Relaxed crystal structures

Li2Mo3S4 (R-3), relaxed in r2SCAN:
{"group": "R-3", "cell": {"a": 9.832, "c": 10.706}, "sites": [["Li", "3a", 0, 0, 0], ["Li", "9d", 0.5, 0, 0.5], ["Mo", "18f", 0.0161, 0.163, 0.4001], ["S", "6c", 0, 0, 0.2185], ["S", "18f", 0.0274, 0.3938, 0.2657]]}

Na2Mo3S4 (P-1), relaxed in r2SCAN:
{"group": "P-1", "cell": {"a": 6.833, "b": 6.937, "c": 7.073, "alpha": 96.09, "beta": 90.13, "gamma": 97.14}, "sites": [["Na", "1a", 0, 0, 0], ["Na", "1f", 0.5, 0, 0.5], ["Na", "2i", 0.0331, 0.2591, 0.4361], ["Mo", "2i", 0.2422, 0.4106, 0.0501], ["Mo", "2i", 0.4236, 0.5368, 0.7523], ["Mo", "2i", 0.4507, 0.7537, 0.0853], ["S", "2i", 0.1423, 0.6825, 0.892], ["S", "2i", 0.2337, 0.2048, 0.7408], ["S", "2i", 0.2863, 0.6141, 0.3705], ["S", "2i", 0.3683, 0.1354, 0.1963]]}

CaMo3S4 (P-1), relaxed in r2SCAN:
{"group": "P-1", "cell": {"a": 6.75, "b": 7.058, "c": 6.897, "alpha": 95.85, "beta": 91.31, "gamma": 96.48}, "sites": [["Ca", "1a", 0, 0, 0], ["Ca", "1f", 0.5, 0, 0.5], ["Mo", "2i", 0.2392, 0.4176, 0.0523], ["Mo", "2i", 0.4205, 0.5341, 0.7426], ["Mo", "2i", 0.4514, 0.7486, 0.0846], ["S", "2i", 0.138, 0.6787, 0.8763], ["S", "2i", 0.226, 0.2152, 0.7295], ["S", "2i", 0.2862, 0.6199, 0.3745], ["S", "2i", 0.366, 0.1409, 0.1929]]}

Ba4Mo3S7 (Fm-3m), relaxed in r2SCAN:
{"group": "Fm-3m", "cell": {"a": 14.337}, "sites": [["Ba", "32f", 0.3559, 0.3559, 0.3559], ["Mo", "24e", 0.1303, 0, 0], ["S", "32f", 0.1261, 0.1261, 0.1261], ["S", "24e", 0.3074, 0, 0]]}

Na2Mo2S3 (P-1), relaxed in r2SCAN:
{"group": "P-1", "cell": {"a": 6.926, "b": 7.16, "c": 8.695, "alpha": 77.56, "beta": 103.01, "gamma": 91.07}, "sites": [["Na", "2i", 0.3398, 0.8467, 0.5646], ["Na", "2i", 0.1592, 0.3302, 0.4671], ["Na", "2i", 0.4667, 0.5125, 0.1662], ["Mo", "2i", 0.2676, 0.9251, 0.0656], ["Mo", "2i", 0.0709, 0.2568, 0.9646], ["Mo", "2i", -0.0068, 0.0054, 0.2097], ["S", "2i", 0.3104, 0.1697, 0.2317], ["S", "2i", 0.3276, 0.1696, 0.8272], ["S", "2i", 0.1838, 0.6886, 0.2969], ["S", "2i", 0.1899, 0.6725, 0.8948], ["S", "1b", 0, 0, 0.5]]}

Li2Mo3S4 (P1), relaxed in r2SCANh:
{"group": "P1", "cell": {"a": 6.673, "b": 6.683, "c": 6.698, "alpha": 94.86, "beta": 95.41, "gamma": 94.28}, "sites": [["Li", "1a", 0, 0, 0], ["Li", "1a", 0.0105, 0.4023, 0.3882], ["Li", "1a", 0.0674, 0.4931, 0.8776], ["Li", "1a", 0.5805, 0.4183, 0.0421], ["Mo", "1a", 0.2228, 0.9811, 0.4243], ["Mo", "1a", 0.3992, 0.6742, 0.5577], ["Mo", "1a", 0.4396, 0.0232, 0.7749], ["Mo", "1a", 0.5295, 0.8481, 0.2517], ["Mo", "1a", 0.5723, 0.1977, 0.4705], ["Mo", "1a", 0.7469, 0.8891, 0.6022], ["S", "1a", 0.1145, 0.8125, 0.7197], ["S", "1a", 0.1984, 0.6535, 0.2219], ["S", "1a", 0.2732, 0.3091, 0.6367], ["S", "1a", 0.3584, 0.146, 0.1403], ["S", "1a", 0.611, 0.7276, 0.8843], ["S", "1a", 0.6963, 0.5629, 0.3931], ["S", "1a", 0.7743, 0.2222, 0.8033], ["S", "1a", 0.8542, 0.0567, 0.3075]]}

Li2Mo3S4 (P-1), relaxed in r2SCAN:
{"group": "P-1", "cell": {"a": 6.667, "b": 6.68, "c": 6.751, "alpha": 93.33, "beta": 93.76, "gamma": 92.43}, "sites": [["Li", "2i", 0.9188, 0.0753, 0.6955], ["Li", "2i", 0.6831, 0.9238, 0.0728], ["Mo", "2i", 0.2367, 0.5501, 0.4136], ["Mo", "2i", 0.4153, 0.2389, 0.5457], ["Mo", "2i", 0.5519, 0.4146, 0.2392], ["S", "2i", 0.1309, 0.3813, 0.716], ["S", "2i", 0.7248, 0.1249, 0.3814], ["S", "2i", 0.3757, 0.723, 0.1285], ["S", "2i", 0.2201, 0.2327, 0.2215]]}
